Relaxed structures: Sc3ZrGa12

In Sc3ZrGa12, one Sc atom in 6 (site 2 of 2) was replaced by Nb or Cd. All runs used one cell of 32 atoms, in which the atoms and the lattice relaxed.

Sc3ZrGa12 (P4/mmm), relaxed in HSE06:
{"group": "P4/mmm", "cell": {"a": 4.086, "c": 16.395}, "sites": [["Ga", "1c", 0.5, 0.5, 0], ["Ga", "1d", 0.5, 0.5, 0.5], ["Ga", "2h", 0.5, 0.5, 0.2503], ["Ga", "4i", 0, 0.5, 0.1247], ["Ga", "4i", 0, 0.5, 0.3732], ["Sc", "1a", 0, 0, 0], ["Sc", "2g", 0, 0, 0.25], ["Zr", "1b", 0, 0, 0.5]]}

Nb substituting for Sc (site 2 of 2) in Sc3ZrGa12 (P4/mmm), 1 in 6, relaxed in r2SCAN:
{"group": "I4mm", "cell": {"a": 5.742, "c": 32.573}, "sites": [["Ga", "4b", 0, 0.5, 0.0005], ["Ga", "4b", 0, 0.5, 0.1247], ["Ga", "4b", 0, 0.5, 0.2497], ["Ga", "4b", 0, 0.5, 0.375], ["Ga", "8c", 0.2483, 0.2483, 0.0628], ["Ga", "8c", 0.2499, 0.2499, 0.6858], ["Ga", "8c", 0.2499, 0.2499, 0.438], ["Ga", "8c", 0.25, 0.25, 0.3133], ["Nb", "2a", 0, 0, 0.1255], ["Sc", "2a", 0, 0, 0.0008], ["Sc", "2a", 0, 0, 0.3753], ["Sc", "2a", 0, 0, 0.501], ["Sc", "2a", 0, 0, 0.6247], ["Sc", "2a", 0, 0, 0.8751], ["Zr", "2a", 0, 0, 0.2487], ["Zr", "2a", 0, 0, 0.749]]}

Nb substituting for Sc (site 2 of 2) in Sc3ZrGa12 (P4/mmm), 1 in 6, relaxed in PBEsol:
{"group": "I4mm", "cell": {"a": 5.706, "c": 32.374}, "sites": [["Ga", "4b", 0, 0.5, 0.0004], ["Ga", "4b", 0, 0.5, 0.1247], ["Ga", "4b", 0, 0.5, 0.2497], ["Ga", "4b", 0, 0.5, 0.3752], ["Ga", "8c", 0.2485, 0.2485, 0.0628], ["Ga", "8c", 0.2498, 0.2498, 0.6859], ["Ga", "8c", 0.2498, 0.2498, 0.3133], ["Ga", "8c", 0.2499, 0.2499, 0.438], ["Nb", "2a", 0, 0, 0.1253], ["Sc", "2a", 0, 0, 0.0008], ["Sc", "2a", 0, 0, 0.3753], ["Sc", "2a", 0, 0, 0.501], ["Sc", "2a", 0, 0, 0.6247], ["Sc", "2a", 0, 0, 0.875], ["Zr", "2a", 0, 0, 0.2488], ["Zr", "2a", 0, 0, 0.7492]]}

Nb substituting for Sc (site 2 of 2) in Sc3ZrGa12 (P4/mmm), 1 in 6, relaxed in HSE06:
{"group": "I4mm", "cell": {"a": 5.761, "c": 32.677}, "sites": [["Ga", "4b", 0, 0.5, 0.0006], ["Ga", "4b", 0, 0.5, 0.1248], ["Ga", "4b", 0, 0.5, 0.2497], ["Ga", "4b", 0, 0.5, 0.3749], ["Ga", "8c", 0.2481, 0.2481, 0.063], ["Ga", "8c", 0.2499, 0.2499, 0.1859], ["Ga", "8c", 0.2499, 0.2499, 0.9379], ["Ga", "8c", 0.2499, 0.2499, 0.3131], ["Nb", "2a", 0, 0, 0.1258], ["Sc", "2a", 0, 0, 0.001], ["Sc", "2a", 0, 0, 0.3752], ["Sc", "2a", 0, 0, 0.501], ["Sc", "2a", 0, 0, 0.625], ["Sc", "2a", 0, 0, 0.8748], ["Zr", "2a", 0, 0, 0.2485], ["Zr", "2a", 0, 0, 0.7488]]}

Cd substituting for Sc (site 2 of 2) in Sc3ZrGa12 (P4/mmm), 1 in 6, relaxed in r2SCAN:
32
Lattice="-4.0626 4.0626 0 -4.0596 -4.0596 -0.0014 4.0638 0.0012 16.7753" pbc="T T T"
Ga -2.112 -2.093 0.033
Ga -4.199 -2.048 1.928
Ga -6.129 -0.118 1.928
Ga -2.106 -0.012 2
Ga -4.093 1.974 2
Cd -3.119 -3.101 4.168
Ga -1.129 -1.11 4.173
Sc -4.103 -0.022 4.216
Ga -2.076 2.005 4.187
Ga -4.188 -2.063 6.425
Ga -6.144 -0.108 6.425
Ga -2.084 -0.014 6.368
Ga -4.095 1.996 6.368
Ga -2.111 -2.093 8.384
Zr -0.085 -0.067 8.523
Ga -2.11 1.97 8.501
Zr -4.134 -0.053 8.551
Ga -0.094 -2.094 10.586
Ga -2.113 -0.076 10.586
Ga 1.952 -0.048 10.581
Ga -0.066 1.97 10.581
Ga -2.11 -2.092 12.642
Sc -4.142 -0.061 12.605
Sc -0.08 -0.062 12.592
Ga -2.112 1.969 12.582
Ga -0.06 -2.09 14.649
Ga 1.952 -0.082 14.646
Ga -2.108 -0.042 14.649
Ga -0.1 1.97 14.646
Sc -0.066 -0.048 16.643
Ga 1.955 1.973 16.664
Sc -0.087 3.994 16.675

Cd substituting for Sc (site 2 of 2) in Sc3ZrGa12 (P4/mmm), 1 in 6, relaxed in PBEsol:
32
Lattice="-4.0353 4.0353 0 -4.0285 -4.0285 -0.0025 4.0369 0.0016 16.6906" pbc="T T T"
Ga -2.097 -2.079 0.01
Ga -4.163 -2.036 1.921
Ga -6.09 -0.109 1.921
Ga -2.101 -0.018 1.979
Ga -4.071 1.952 1.979
Cd -3.072 -3.054 4.149
Ga -1.088 -1.07 4.151
Sc -4.075 -0.022 4.196
Ga -2.066 1.988 4.159
Ga -2.078 -0.015 6.345
Ga -4.068 1.976 6.345
Ga -4.153 -2.047 6.39
Ga -6.101 -0.1 6.39
Ga -2.093 -2.075 8.356
Zr -4.104 -0.051 8.509
Zr -0.082 -0.064 8.478
Ga -2.095 1.958 8.466
Ga -0.09 -2.077 10.532
Ga -2.095 -0.072 10.532
Ga 1.938 -0.048 10.528
Ga -0.066 1.957 10.528
Sc -4.111 -0.058 12.539
Sc -0.079 -0.06 12.528
Ga -2.097 1.957 12.524
Ga -2.093 -2.075 12.576
Ga -0.06 -2.075 14.574
Ga 1.939 -0.079 14.572
Ga -2.093 -0.042 14.574
Ga -0.097 1.957 14.572
Sc -0.068 -0.05 16.556
Ga 1.938 1.957 16.58
Sc -0.087 3.967 16.592

Cd substituting for Sc (site 2 of 2) in Sc3ZrGa12 (P4/mmm), 1 in 6, relaxed in HSE06:
32
Lattice="-4.0781 4.0781 0 -4.0738 -4.0738 -0.0035 4.0831 0.0049 16.8606" pbc="T T T"
Ga -2.121 -2.103 0.025
Ga -4.21 -2.056 1.932
Ga -6.152 -0.113 1.932
Ga -2.119 -0.016 2.002
Ga -4.112 1.977 2.002
Cd -3.121 -3.103 4.189
Ga -1.111 -1.092 4.195
Sc -4.113 -0.017 4.247
Ga -2.082 2.015 4.211
Ga -2.092 -0.016 6.416
Ga -4.112 2.005 6.416
Ga -4.192 -2.066 6.467
Ga -6.163 -0.096 6.467
Ga -2.115 -2.097 8.441
Ga -2.117 1.98 8.542
Zr -4.148 -0.052 8.605
Zr -0.082 -0.064 8.57
Ga -0.091 -2.1 10.634
Ga -2.118 -0.073 10.634
Ga 1.961 -0.047 10.63
Ga -0.065 1.979 10.63
Sc -0.079 -0.061 12.648
Ga -2.119 1.978 12.644
Ga -2.116 -2.098 12.703
Sc -4.156 -0.059 12.662
Ga -0.058 -2.096 14.717
Ga 1.96 -0.081 14.716
Ga -2.115 -0.04 14.717
Ga -0.1 1.978 14.716
Sc -0.066 -0.048 16.715
Ga 1.962 1.981 16.745
Sc -0.086 4.01 16.754
